Relaxed structures from a DFT study of a Ge dangling bond (backed by three O) near the interface of GeO2 on Ge(001)

They can include metastable forms and reference structures, such as a clean host or a free molecule. Learned potentials proposed many of the starting structures, and made any amorphous part.

A reaction's end (Ge124H7O63, net moment 1 μB), relaxed in r2SCAN:
194
Lattice="11.3532 0 0 0 11.3532 0 0.4811 -0.3806 28.5721" pbc="T T T"
O 5.014 4.833 0.12
H 4.366 9.26 0.06
O 5.795 0.559 0.597
O 3.173 2.82 0.824
O 8.584 8.223 0.79
H 11.151 5.409 1.012
Ge 7.222 1.359 1.316
Ge 2.035 7.423 1.28
Ge 9.769 9.464 1.319
Ge 1.977 1.644 1.441
Ge 4.29 4.022 1.519
Ge 10.186 4.339 1.519
Ge 3.87 9.153 1.484
Ge 7.46 7.102 1.658
Ge 2.948 5.625 2.749
Ge 0.203 8.384 2.658
Ge 3.061 11.167 2.7
Ge 8.611 11.18 2.654
Ge 0.187 2.74 2.757
Ge 5.926 2.78 2.833
Ge 5.741 8.343 2.859
Ge 8.751 5.581 3.019
Ge 10.079 1.253 4.092
Ge 1.531 9.87 4.148
Ge 4.497 1.246 4.156
Ge 1.557 4.189 4.196
Ge 7.193 9.849 4.173
Ge 7.269 4.161 4.318
Ge 4.402 6.898 4.279
Ge 10.223 7.032 4.265
Ge 3.029 2.715 5.533
Ge 8.716 2.68 5.604
Ge 2.968 8.414 5.582
Ge 8.685 8.447 5.569
Ge 0.121 11.245 5.591
Ge 5.82 5.536 5.714
Ge 0.208 5.574 5.689
Ge 5.86 11.246 5.661
Ge 1.577 1.324 6.97
Ge 10.109 4.129 7.035
Ge 7.278 7.019 7.013
Ge 4.407 9.813 7.02
Ge 10.074 9.836 7.045
Ge 7.292 1.3 7.061
Ge 4.403 4.092 7.069
Ge 1.613 6.997 7.077
Ge 2.984 -0.099 8.399
Ge 0.189 2.724 8.443
Ge 8.676 5.574 8.414
Ge 5.848 8.411 8.445
Ge 8.685 -0.109 8.496
Ge 5.854 2.704 8.467
Ge 3.017 5.556 8.486
Ge 0.151 8.403 8.452
Ge 7.269 4.17 9.843
Ge 1.594 9.829 9.835
Ge 4.398 1.291 9.852
Ge 10.133 1.313 9.885
Ge 1.584 4.134 9.898
Ge 4.456 6.981 9.884
Ge 10.079 6.972 9.865
Ge 7.245 9.824 9.899
Ge 8.709 2.783 11.248
Ge 0.203 -0.132 11.279
Ge 5.78 -0.121 11.288
Ge 3.023 2.713 11.308
Ge 5.856 5.545 11.299
Ge 11.498 5.561 11.285
Ge 3.024 8.432 11.262
Ge 8.668 8.388 11.302
Ge 7.206 1.391 12.577
Ge 1.591 7.005 12.641
Ge 1.63 1.252 12.723
Ge 4.429 4.15 12.74
Ge 10.107 4.155 12.747
Ge 7.241 6.967 12.73
Ge 10.135 9.806 12.685
Ge 4.387 9.829 12.774
Ge 8.63 -0.038 13.887
Ge 5.859 2.721 14.15
Ge 11.572 2.68 14.088
Ge 2.97 5.601 14.086
Ge 11.588 8.383 14.132
Ge 8.685 5.599 14.165
Ge 5.786 8.364 14.153
Ge 2.997 -0.12 14.28
Ge 7.323 9.856 15.315
Ge 10.065 1.241 15.375
Ge 1.633 4.114 15.492
Ge 7.267 4.165 15.574
Ge 4.275 7.016 15.624
Ge 10.186 6.958 15.569
Ge 4.529 1.262 15.657
Ge 1.561 9.773 15.735
Ge 9.171 8.939 16.578
Ge 10.89 10.762 16.731
Ge 8.954 2.878 16.791
Ge 3.341 3.034 16.918
Ge 11.364 5.26 16.896
Ge 5.643 5.456 16.888
Ge 6.039 11.126 16.901
O 10.121 4.077 17.329
Ge 2.96 8.401 17.29
O 4.493 4.252 17.533
H 6.927 0.62 17.809
H 0.601 5.637 18.234
O 6.388 6.438 18.178
O 8.411 8.825 18.191
O 8.464 2.155 18.341
O 10.786 0.157 18.354
O 2.521 2.466 18.384
Ge 4.716 9.723 18.39
O 2.107 7.444 18.598
O 3.964 11.084 19.245
O 10.693 7.503 19.348
O 6.732 3.901 19.562
O 5.521 8.746 19.647
Ge 6.363 7.217 19.749
Ge 9.204 8.393 19.684
O 1.108 9.76 19.692
Ge 8.242 3.023 19.832
Ge 0.971 8.02 19.814
Ge 11.064 10.799 19.916
Ge 2.603 2.959 20.058
O 9.622 4.023 20.184
O 3.842 4.161 20.299
O 1.115 3.767 20.446
O 7.966 7.452 20.458
O 9.715 9.843 20.536
Ge 5.502 4.409 20.723
Ge 3.967 0.229 20.907
O 5.634 6.138 20.935
O 11.461 0.75 20.968
O 2.842 1.549 21.057
O 8.041 1.916 21.169
O 5.593 0.711 21.332
Ge 10.959 3.916 21.3
O 1.265 7.614 21.489
O 3.504 10.224 21.888
Ge 6.569 1.92 22.119
O 10.896 5.459 22.068
O 5.882 3.534 22.192
O 10.701 2.783 22.597
O 5.702 8.428 22.585
Ge 11.213 1.12 22.657
Ge 0.442 6.746 22.782
Ge 4.424 9.502 23.178
O 9.998 0.046 23.259
O 3.403 2.804 23.585
O 10.469 7.576 23.625
O 1.265 0.965 23.686
O 7.724 6.438 23.71
O 6.968 1.533 23.756
Ge 6.134 7.194 23.781
O 1.719 6.249 23.875
H 4.01 3.401 24.04
O 4.694 6.156 23.963
O 3.231 8.626 24.106
O 5.016 10.833 24.149
Ge 3.197 6.935 24.545
Ge 2.106 2.21 24.584
Ge 9.26 6.734 24.611
Ge 6.549 0.107 24.662
O 7.912 10.357 24.663
Ge 9.519 -0.241 24.942
O 1.013 3.536 24.882
O 10.059 5.248 25.092
O 6.047 8.249 25.191
H 5.373 4.134 25.578
O 10.504 9.798 25.559
H 5.489 3.422 25.761
O 2.822 1.49 26.008
Ge 11.245 4.295 25.967
O 8.761 7.643 26.038
O 6.392 0.688 26.307
O 3.09 6.696 26.277
Ge 7.116 8.021 26.541
O 1.727 10.158 26.498
O 10.378 2.986 26.763
O 0.452 7.716 26.901
Ge 11.541 9.437 26.898
Ge 2.665 0.14 27.087
O 0.855 5.092 27.205
O 6.415 6.603 27.278
Ge 1.736 6.615 27.418
O 6.927 9.46 27.52
O 4.201 10.76 27.497
O 8.126 4.338 27.648
Ge 5.941 10.933 27.572
Ge 9.365 3.203 28.192
Ge 6.964 5.404 28.438
O 10.822 9.91 28.425
O 1.779 0.661 28.502
O 8.607 1.634 28.507

A reaction's end (Ge124H7O63, net moment 1 μB), relaxed in r2SCAN:
194
Lattice="11.3532 0 0 0 11.3532 0 0.4811 -0.3806 28.5721" pbc="T T T"
O 5.016 4.827 0.105
H 4.37 9.272 0.061
O 5.799 0.567 0.583
O 3.171 2.823 0.817
O 8.586 8.223 0.788
H 11.156 5.421 1.015
Ge 7.223 1.363 1.311
Ge 2.042 7.433 1.282
Ge 9.769 9.469 1.309
Ge 1.981 1.645 1.438
Ge 4.29 4.023 1.511
Ge 10.193 4.353 1.53
Ge 3.876 9.163 1.486
Ge 7.461 7.106 1.66
Ge 8.613 11.184 2.649
Ge 2.954 5.63 2.745
Ge 0.206 8.393 2.653
Ge 3.066 11.174 2.703
Ge 0.192 2.744 2.755
Ge 5.928 2.784 2.828
Ge 5.745 8.349 2.86
Ge 8.754 5.59 3.026
Ge 10.082 1.256 4.088
Ge 1.535 9.874 4.147
Ge 4.503 1.251 4.157
Ge 1.564 4.192 4.193
Ge 7.199 9.854 4.172
Ge 7.272 4.163 4.316
Ge 4.407 6.9 4.277
Ge 10.23 7.042 4.265
Ge 3.035 2.72 5.533
Ge 8.72 2.683 5.601
Ge 2.972 8.416 5.58
Ge 8.69 8.453 5.57
Ge 0.125 11.249 5.589
Ge 5.825 5.539 5.713
Ge 0.214 5.578 5.685
Ge 5.866 11.25 5.66
Ge 1.582 1.327 6.967
Ge 10.115 4.132 7.031
Ge 7.284 7.021 7.011
Ge 4.413 9.816 7.017
Ge 10.081 9.84 7.045
Ge 7.299 1.303 7.06
Ge 4.409 4.095 7.068
Ge 1.619 6.999 7.075
Ge 2.99 -0.098 8.396
Ge 0.195 2.726 8.44
Ge 8.682 5.576 8.41
Ge 0.157 8.405 8.45
Ge 5.853 8.412 8.442
Ge 8.691 -0.106 8.495
Ge 5.861 2.706 8.466
Ge 3.023 5.558 8.484
Ge 4.405 1.292 9.849
Ge 7.277 4.172 9.84
Ge 1.602 9.83 9.833
Ge 10.14 1.315 9.883
Ge 1.59 4.134 9.895
Ge 4.463 6.982 9.882
Ge 10.085 6.973 9.862
Ge 7.251 9.825 9.896
Ge 8.716 2.784 11.247
Ge 0.211 -0.131 11.276
Ge 5.787 -0.121 11.285
Ge 3.03 2.713 11.305
Ge 5.863 5.545 11.297
Ge 11.505 5.561 11.282
Ge 3.031 8.432 11.26
Ge 8.675 8.388 11.299
Ge 7.213 1.391 12.574
Ge 1.599 7.003 12.637
Ge 1.639 1.251 12.72
Ge 4.436 4.148 12.737
Ge 10.114 4.155 12.745
Ge 7.249 6.966 12.728
Ge 10.143 9.805 12.681
Ge 4.395 9.828 12.771
Ge 8.638 -0.04 13.883
Ge 5.865 2.719 14.147
Ge 11.581 2.679 14.084
Ge 2.978 5.598 14.084
Ge 0.243 8.381 14.127
Ge 5.795 8.362 14.15
Ge 8.692 5.598 14.163
Ge 3.005 -0.122 14.277
Ge 7.332 9.854 15.311
Ge 10.075 1.238 15.37
Ge 1.642 4.112 15.49
Ge 7.274 4.162 15.569
Ge 4.284 7.013 15.62
Ge 10.196 6.957 15.566
Ge 4.536 1.259 15.655
Ge 1.57 9.768 15.73
Ge 9.181 8.937 16.574
Ge 10.901 10.758 16.725
Ge 8.962 2.873 16.783
Ge 3.348 3.03 16.918
Ge 11.371 5.256 16.893
Ge 5.652 5.453 16.886
Ge 6.046 11.121 16.898
O 10.121 4.079 17.32
Ge 2.967 8.393 17.287
O 4.503 4.247 17.529
H 6.932 0.614 17.809
H 0.605 5.625 18.235
O 6.393 6.436 18.177
O 8.419 8.819 18.185
O 10.811 0.152 18.35
O 8.478 2.148 18.332
O 2.527 2.467 18.386
Ge 4.724 9.716 18.386
O 2.116 7.425 18.589
O 3.976 11.083 19.237
O 10.699 7.488 19.343
O 6.756 3.901 19.555
O 5.528 8.742 19.645
Ge 6.373 7.214 19.749
Ge 9.215 8.388 19.678
O 1.124 9.736 19.683
Ge 8.263 3.017 19.824
Ge 0.98 7.998 19.807
Ge 11.088 10.785 19.909
Ge 2.622 2.955 20.061
O 9.648 4.008 20.178
O 3.863 4.157 20.293
O 1.138 3.763 20.467
O 7.976 7.451 20.455
O 9.732 9.838 20.524
Ge 5.523 4.401 20.717
Ge 3.988 0.224 20.9
O 5.651 6.13 20.935
O 11.506 0.73 20.959
O 2.873 1.549 21.061
O 8.059 1.907 21.157
O 5.616 0.698 21.326
Ge 10.973 3.893 21.309
O 1.272 7.583 21.481
O 3.522 10.215 21.877
Ge 6.59 1.91 22.11
O 10.905 5.427 22.097
O 5.902 3.523 22.184
Ge 11.242 1.089 22.648
O 10.702 2.745 22.589
O 5.713 8.411 22.58
Ge 0.448 6.729 22.785
O 10.055 -0.014 23.239
Ge 4.441 9.494 23.168
O 3.415 2.818 23.594
O 10.473 7.566 23.617
O 1.291 0.962 23.687
O 7.002 1.519 23.743
O 7.73 6.427 23.713
Ge 6.141 7.182 23.782
O 1.726 6.249 23.887
H 3.945 3.507 24.016
O 4.697 6.146 23.968
O 3.241 8.626 24.093
O 5.038 10.826 24.135
Ge 3.206 6.939 24.548
Ge 6.574 0.093 24.647
Ge 2.114 2.218 24.587
Ge 9.266 6.732 24.611
O 7.937 10.348 24.632
Ge 9.537 -0.282 24.894
O 1.004 3.531 24.878
O 10.068 5.252 25.106
O 6.051 8.243 25.187
O 10.503 9.783 25.548
H 9.519 0.971 25.744
O 2.817 1.493 26.014
Ge 11.261 4.307 25.976
O 8.762 7.635 26.04
H 4.137 4.101 26.189
O 6.423 0.673 26.292
O 3.102 6.735 26.285
Ge 7.118 8.017 26.539
O 1.723 10.157 26.491
O 10.398 3.007 26.79
O 11.803 7.715 26.914
Ge 11.534 9.436 26.887
Ge 2.668 0.134 27.082
O 0.892 5.096 27.203
O 6.412 6.606 27.283
Ge 1.748 6.63 27.423
O 6.934 9.457 27.515
O 4.21 10.758 27.475
O 8.131 4.348 27.65
Ge 5.95 10.932 27.559
Ge 9.371 3.223 28.209
Ge 6.963 5.408 28.44
O 10.81 9.915 28.412
O 1.788 0.645 28.505
O 8.618 1.648 28.512

A reaction's end (Ge124H7O63, net moment 1 μB), relaxed in r2SCAN:
194
Lattice="11.3532 0 0 0 11.3532 0 0.4811 -0.3806 28.5721" pbc="T T T"
O 4.98 4.857 0.126
H 4.373 9.262 0.068
O 5.806 0.563 0.58
O 3.167 2.829 0.827
O 8.58 8.226 0.795
H 11.139 5.434 1.019
Ge 7.22 1.366 1.316
Ge 2.039 7.43 1.289
Ge 9.764 9.471 1.314
Ge 1.977 1.644 1.428
Ge 4.278 4.031 1.528
Ge 10.179 4.364 1.534
Ge 3.872 9.161 1.49
Ge 7.451 7.114 1.669
Ge 0.183 2.745 2.746
Ge 0.2 8.393 2.656
Ge 3.057 11.175 2.702
Ge 8.608 11.186 2.654
Ge 5.922 2.787 2.831
Ge 2.943 5.632 2.761
Ge 5.737 8.355 2.871
Ge 8.743 5.596 3.034
Ge 10.076 1.261 4.089
Ge 1.528 9.876 4.149
Ge 4.492 1.254 4.157
Ge 1.549 4.191 4.196
Ge 7.191 9.86 4.179
Ge 7.263 4.165 4.322
Ge 4.399 6.904 4.287
Ge 10.221 7.046 4.271
Ge 3.024 2.722 5.535
Ge 8.713 2.686 5.604
Ge 2.964 8.421 5.585
Ge 8.682 8.457 5.575
Ge 0.118 11.253 5.591
Ge 5.817 5.541 5.719
Ge 0.202 5.579 5.689
Ge 5.856 11.256 5.663
Ge 1.574 1.329 6.971
Ge 10.105 4.135 7.036
Ge 7.276 7.024 7.015
Ge 4.405 9.82 7.021
Ge 10.073 9.845 7.049
Ge 7.29 1.307 7.063
Ge 4.398 4.097 7.071
Ge 1.61 7.001 7.078
Ge 2.981 -0.094 8.4
Ge 0.186 2.729 8.443
Ge 8.673 5.579 8.415
Ge 5.845 8.416 8.446
Ge 8.682 -0.102 8.499
Ge 5.851 2.709 8.469
Ge 3.013 5.561 8.487
Ge 0.149 8.408 8.453
Ge 7.267 4.175 9.844
Ge 1.593 9.833 9.836
Ge 4.397 1.295 9.852
Ge 10.131 1.318 9.887
Ge 1.581 4.138 9.898
Ge 4.454 6.985 9.885
Ge 10.077 6.976 9.865
Ge 7.243 9.828 9.899
Ge 8.707 2.788 11.25
Ge 0.202 -0.128 11.279
Ge 5.778 -0.118 11.288
Ge 3.021 2.716 11.307
Ge 5.854 5.549 11.3
Ge 11.496 5.564 11.285
Ge 3.022 8.435 11.263
Ge 8.666 8.391 11.302
Ge 7.205 1.394 12.577
Ge 1.59 7.007 12.641
Ge 1.63 1.254 12.722
Ge 4.426 4.151 12.74
Ge 10.105 4.159 12.747
Ge 7.239 6.969 12.731
Ge 10.134 9.808 12.683
Ge 4.386 9.831 12.774
Ge 8.63 -0.037 13.885
Ge 5.856 2.722 14.149
Ge 11.572 2.682 14.086
Ge 2.968 5.601 14.086
Ge 11.587 8.385 14.13
Ge 8.684 5.602 14.165
Ge 5.785 8.365 14.153
Ge 2.996 -0.119 14.279
Ge 7.324 9.857 15.313
Ge 10.068 1.241 15.371
Ge 1.632 4.115 15.492
Ge 7.265 4.165 15.571
Ge 4.275 7.015 15.623
Ge 10.186 6.96 15.57
Ge 4.527 1.261 15.658
Ge 1.56 9.773 15.733
Ge 9.172 8.941 16.578
Ge 10.891 10.762 16.73
Ge 8.953 2.876 16.782
Ge 3.339 3.033 16.919
Ge 11.361 5.26 16.896
Ge 5.643 5.455 16.887
Ge 6.038 11.123 16.9
O 10.112 4.082 17.322
Ge 2.957 8.397 17.287
O 4.495 4.25 17.531
H 6.922 0.616 17.813
H 0.595 5.63 18.238
O 6.387 6.437 18.179
O 8.409 8.827 18.189
O 8.469 2.145 18.329
O 10.796 0.156 18.353
O 2.516 2.471 18.386
Ge 4.715 9.716 18.385
O 2.104 7.438 18.593
O 3.962 11.082 19.232
O 10.69 7.502 19.347
O 6.752 3.898 19.555
O 5.516 8.741 19.646
Ge 9.203 8.396 19.683
O 1.111 9.752 19.698
Ge 8.256 3.01 19.823
Ge 6.364 7.214 19.751
Ge 0.97 8.012 19.813
Ge 11.07 10.796 19.916
Ge 2.614 2.956 20.061
O 9.643 3.997 20.177
O 3.859 4.154 20.293
O 1.135 3.769 20.471
O 7.967 7.455 20.458
O 9.717 9.846 20.532
Ge 5.519 4.398 20.716
Ge 3.973 0.219 20.895
O 5.646 6.127 20.937
O 11.472 0.748 20.964
O 2.861 1.547 21.058
O 8.05 1.898 21.154
O 5.602 0.693 21.319
Ge 10.968 3.898 21.309
O 1.265 7.592 21.485
O 3.506 10.207 21.866
Ge 6.579 1.901 22.106
O 10.888 5.443 22.074
O 5.899 3.518 22.182
O 10.708 2.765 22.606
O 5.693 8.404 22.579
Ge 11.242 1.107 22.659
Ge 0.432 6.735 22.78
Ge 4.418 9.486 23.162
O 10.048 0.014 23.265
O 1.326 0.969 23.644
O 3.413 2.853 23.595
O 10.452 7.575 23.602
O 6.984 1.502 23.737
O 7.714 6.42 23.707
Ge 6.121 7.173 23.778
O 1.702 6.242 23.886
H 3.943 3.546 24.006
O 4.677 6.136 23.964
O 3.219 8.617 24.087
O 5.01 10.819 24.13
Ge 3.187 6.931 24.545
Ge 6.554 0.073 24.633
Ge 2.134 2.206 24.585
Ge 9.253 6.731 24.598
O 7.897 10.293 24.589
Ge 9.496 -0.304 24.92
O 1.008 3.496 24.919
O 10.087 5.262 25.076
O 6.03 8.23 25.187
O 10.509 9.755 25.546
O 2.891 1.433 25.962
Ge 11.255 4.315 25.976
O 8.748 7.62 26.033
H 11.648 0.71 26.051
O 6.432 0.654 26.28
O 3.089 6.714 26.279
H 11.34 1.238 26.478
Ge 7.105 8.01 26.534
O 1.756 10.097 26.527
O 10.342 3.051 26.787
O 11.788 7.695 26.933
Ge 11.539 9.419 26.898
Ge 2.689 0.11 27.069
O 0.886 5.086 27.21
O 6.388 6.615 27.292
Ge 1.746 6.619 27.43
O 6.946 9.451 27.511
O 4.226 10.738 27.483
Ge 5.963 10.924 27.557
O 8.084 4.352 27.663
Ge 9.337 3.246 28.22
O 10.811 9.916 28.416
O 1.807 0.659 28.479
O 8.616 1.657 28.521
Ge 6.933 5.424 28.457

A reaction's end (Ge124H7O63, net moment 1 μB), relaxed in r2SCAN:
194
Lattice="11.3532 0 0 0 11.3532 0 0.4811 -0.3806 28.5721" pbc="T T T"
O 5.001 4.837 0.116
H 4.36 9.28 0.067
O 5.799 0.57 0.581
O 3.165 2.827 0.824
O 8.579 8.225 0.793
H 11.15 5.43 1.027
Ge 7.217 1.368 1.317
Ge 2.033 7.437 1.285
Ge 9.762 9.473 1.31
Ge 1.981 1.642 1.444
Ge 4.28 4.029 1.52
Ge 10.187 4.361 1.537
Ge 3.869 9.165 1.491
Ge 7.453 7.111 1.667
Ge 0.197 8.398 2.656
Ge 3.061 11.175 2.714
Ge 8.606 11.187 2.653
Ge 0.186 2.743 2.755
Ge 5.919 2.787 2.834
Ge 2.943 5.634 2.751
Ge 5.737 8.353 2.866
Ge 8.745 5.595 3.033
Ge 10.074 1.259 4.091
Ge 4.496 1.254 4.165
Ge 1.554 4.193 4.196
Ge 1.526 9.876 4.153
Ge 7.191 9.858 4.177
Ge 7.263 4.165 4.322
Ge 4.398 6.903 4.282
Ge 10.222 7.047 4.27
Ge 3.025 2.723 5.538
Ge 8.713 2.686 5.605
Ge 2.963 8.419 5.585
Ge 8.682 8.456 5.575
Ge 0.116 11.252 5.594
Ge 5.816 5.541 5.717
Ge 0.205 5.58 5.689
Ge 5.859 11.253 5.667
Ge 1.574 1.33 6.972
Ge 10.107 4.135 7.035
Ge 7.275 7.024 7.015
Ge 4.404 9.818 7.022
Ge 7.292 1.306 7.066
Ge 4.4 4.098 7.073
Ge 1.611 7 7.08
Ge 10.072 9.844 7.051
Ge 2.981 -0.095 8.401
Ge 0.186 2.729 8.444
Ge 8.673 5.578 8.415
Ge 5.844 8.415 8.447
Ge 8.683 -0.103 8.501
Ge 5.852 2.708 8.47
Ge 3.014 5.56 8.489
Ge 0.149 8.407 8.454
Ge 7.268 4.174 9.845
Ge 1.593 9.832 9.837
Ge 4.396 1.294 9.853
Ge 10.132 1.318 9.889
Ge 1.581 4.137 9.899
Ge 4.455 6.984 9.887
Ge 10.076 6.975 9.866
Ge 7.242 9.827 9.901
Ge 0.202 -0.129 11.281
Ge 5.777 -0.119 11.289
Ge 3.021 2.715 11.308
Ge 8.707 2.787 11.251
Ge 5.855 5.547 11.301
Ge 11.496 5.563 11.286
Ge 3.022 8.434 11.264
Ge 8.666 8.39 11.303
Ge 7.204 1.393 12.578
Ge 1.59 7.006 12.642
Ge 1.63 1.253 12.724
Ge 4.427 4.15 12.741
Ge 10.105 4.158 12.749
Ge 7.24 6.968 12.732
Ge 10.134 9.807 12.684
Ge 4.386 9.83 12.776
Ge 8.629 -0.038 13.886
Ge 11.572 2.681 14.087
Ge 2.969 5.6 14.088
Ge 11.587 8.383 14.131
Ge 5.856 2.72 14.151
Ge 8.683 5.6 14.167
Ge 5.786 8.364 14.154
Ge 2.996 -0.12 14.281
Ge 7.323 9.856 15.314
Ge 10.067 1.24 15.372
Ge 1.633 4.113 15.494
Ge 7.265 4.164 15.573
Ge 4.275 7.013 15.624
Ge 10.187 6.959 15.571
Ge 4.528 1.26 15.66
Ge 1.56 9.771 15.734
Ge 9.171 8.939 16.578
Ge 10.891 10.761 16.73
Ge 8.953 2.875 16.784
Ge 3.339 3.032 16.922
Ge 11.362 5.258 16.898
Ge 5.643 5.454 16.89
Ge 6.038 11.122 16.902
O 10.112 4.081 17.323
Ge 2.957 8.395 17.288
O 4.494 4.249 17.534
H 6.922 0.615 17.815
H 0.596 5.627 18.24
O 6.386 6.435 18.181
O 8.408 8.821 18.188
O 8.469 2.146 18.332
O 10.799 0.155 18.353
O 2.52 2.466 18.389
Ge 4.715 9.715 18.388
O 2.105 7.431 18.592
O 3.964 11.08 19.237
O 10.689 7.495 19.345
O 6.748 3.897 19.558
O 5.516 8.739 19.649
Ge 9.203 8.391 19.681
O 1.112 9.744 19.691
Ge 8.255 3.011 19.826
Ge 6.363 7.212 19.753
Ge 0.969 8.005 19.811
Ge 11.073 10.79 19.913
Ge 2.612 2.953 20.064
O 9.64 4 20.182
O 3.855 4.152 20.299
O 1.13 3.764 20.468
O 7.966 7.452 20.459
O 9.718 9.842 20.528
Ge 5.516 4.397 20.72
Ge 3.975 0.22 20.9
O 5.643 6.126 20.939
O 11.485 0.739 20.963
O 2.859 1.545 21.063
O 8.05 1.899 21.156
O 5.603 0.693 21.324
Ge 10.966 3.894 21.312
O 1.262 7.588 21.484
O 3.507 10.211 21.875
Ge 6.581 1.902 22.11
O 10.892 5.433 22.086
O 5.894 3.516 22.187
O 10.705 2.754 22.602
O 5.694 8.405 22.583
Ge 11.232 1.093 22.655
Ge 0.433 6.733 22.782
O 10.039 -0.004 23.243
Ge 4.423 9.49 23.168
O 3.399 2.817 23.6
O 10.455 7.571 23.609
O 1.286 0.955 23.686
O 6.995 1.504 23.74
O 7.714 6.424 23.715
Ge 6.123 7.178 23.787
O 1.707 6.246 23.887
H 3.92 3.524 24
O 4.679 6.142 23.974
O 3.222 8.624 24.094
O 5.021 10.821 24.134
Ge 6.563 0.076 24.64
Ge 2.107 2.203 24.597
Ge 9.253 6.734 24.606
Ge 3.187 6.938 24.55
O 7.92 10.319 24.61
Ge 9.51 -0.293 24.891
O 1.007 3.522 24.906
O 10.069 5.256 25.089
O 6.036 8.239 25.192
O 10.507 9.793 25.542
H 9.433 0.955 25.744
O 2.844 1.467 26.002
Ge 11.251 4.316 25.978
O 8.754 7.635 26.037
O 6.433 0.661 26.285
O 3.081 6.722 26.285
Ge 7.11 8.016 26.539
O 1.752 10.105 26.517
H 11.481 1.008 26.645
O 10.366 3.028 26.788
O 11.778 7.716 26.92
Ge 11.529 9.443 26.888
Ge 2.672 0.115 27.079
O 0.87 5.102 27.212
O 6.4 6.611 27.289
Ge 1.73 6.637 27.426
O 6.939 9.455 27.518
O 4.219 10.75 27.473
Ge 5.956 10.93 27.558
O 8.112 4.355 27.659
Ge 9.355 3.238 28.22
O 10.797 9.923 28.411
O 1.803 0.627 28.51
O 8.615 1.657 28.523
Ge 6.947 5.416 28.451
